Relaxed surfaces of Na2MgF2Mn2P2 (I4/mmm)

Miller indices refer to the conventional cell with roughly a = 4.0 Å, c = 16.8 Å. A slab's termination, or an adsorbate's site, needn't be the most stable one. Unless it was free, the lattice is the bulk crystal's, which may come from another functional.

A (101) slab (6 F, 3 Mg, 6 Mn, 6 Na and 6 P atoms), relaxed in r2SCAN with the first 9 atoms held:
27
Lattice="4.0037 0 0 -2.0019 8.6102 0 0 0 25.8535" pbc="T T F"
F 0 7.679 11.304
Mg 2.002 7.679 11.304
P 0 1.782 11.953
Mn 2.002 3.141 12.278
Na 0 5.617 12.869
F 2.002 7.214 13.251
Na 2.002 0.201 13.633
Mn 0 2.676 14.225
P 2.002 4.035 14.549
F 0 8.389 7.503
Mg 0 0.31 7.592
P 0 2.744 7.995
Mn 2.002 3.882 8.429
Na 0 6.539 9.027
F 2.002 8.062 9.338
Na 2.002 1.124 9.889
Mn 0 3.59 10.292
P 2.002 4.968 10.593
F 0 6.771 15.107
Mg 2.002 6.693 15.188
P 0 0.845 15.801
Mn 2.002 2.182 16.157
Na 0 4.741 17.093
F 2.002 6.426 17.103
Na 0 7.849 17.337
Mn 0 1.84 18.006
P 2.002 2.879 18.444

A (101) slab (12 F, 6 Mg, 12 Mn, 12 Na and 12 P atoms), relaxed in r2SCAN with the first 20 atoms held:
54
Lattice="4.0037 0 0 0 17.2203 0 0 0 26.5021" pbc="T T F"
F 2.002 8.145 11.304
F 0 16.755 11.304
Na 2.002 1.131 11.686
Na 0 9.742 11.686
Mn 0 3.607 12.278
Mn 2.002 12.217 12.278
P 2.002 4.966 12.602
P 0 13.576 12.602
F 0 7.679 13.251
Mg 2.002 7.679 13.251
Mg 0 16.289 13.251
F 2.002 16.289 13.251
P 0 1.782 13.9
P 2.002 10.392 13.9
Mn 2.002 3.141 14.225
Mn 0 11.752 14.225
Na 0 5.617 14.816
Na 2.002 14.227 14.816
F 2.002 7.214 15.198
F 0 15.824 15.198
F 0 0.718 7.582
Na 2.002 1.652 7.834
Na 0 10.671 8.059
Mn 0 4.752 8.521
Mn 2.002 13.316 8.53
P 2.002 5.984 8.623
P 0 14.48 8.723
Mg 0 17.089 9.273
Mg 2.002 8.396 9.399
F 0 8.717 9.362
F 2.002 17.216 9.561
P 2.002 11.314 9.929
P 0 2.821 9.98
Mn 2.002 4.151 10.282
Mn 0 12.695 10.316
Na 2.002 15.28 10.936
Na 0 6.501 11.023
Na 2.002 0.248 15.48
Na 0 8.689 15.566
Mn 0 2.598 16.22
Mn 2.002 11.274 16.186
P 2.002 3.928 16.521
P 0 12.656 16.573
F 0 6.753 16.941
F 2.002 15.252 17.141
Mg 0 15.573 17.103
Mg 2.002 6.88 17.228
P 2.002 9.489 17.78
P 0 0.765 17.879
Mn 2.002 1.997 17.98
Mn 0 10.653 17.971
Na 2.002 13.3 18.447
Na 0 5.095 18.666
F 2.002 6.029 18.92

A (001) slab (4 F, 2 Mg, 4 Mn, 4 Na and 4 P atoms), relaxed in r2SCAN with the first 8 atoms held:
18
Lattice="4.0037 0 0 0 4.0037 0 0 0 30.4209" pbc="T T F"
F 2.002 0 12.995
F 0 2.002 12.995
Mg 2.002 2.002 12.995
Na 0 0 14.637
P 2.002 2.002 15.784
Mn 2.002 0 17.182
Mn 0 2.002 17.182
P 0 0 18.58
P 0 0 7.7
Mn 2.002 0 8.849
Mn 0 2.002 8.849
P 2.002 2.002 10.207
Na 0 0 11.306
Na 2.002 2.002 19.749
Mg 0 0 21.22
F 2.002 0 21.434
F 0 2.002 21.434
Na 2.002 2.002 23.373
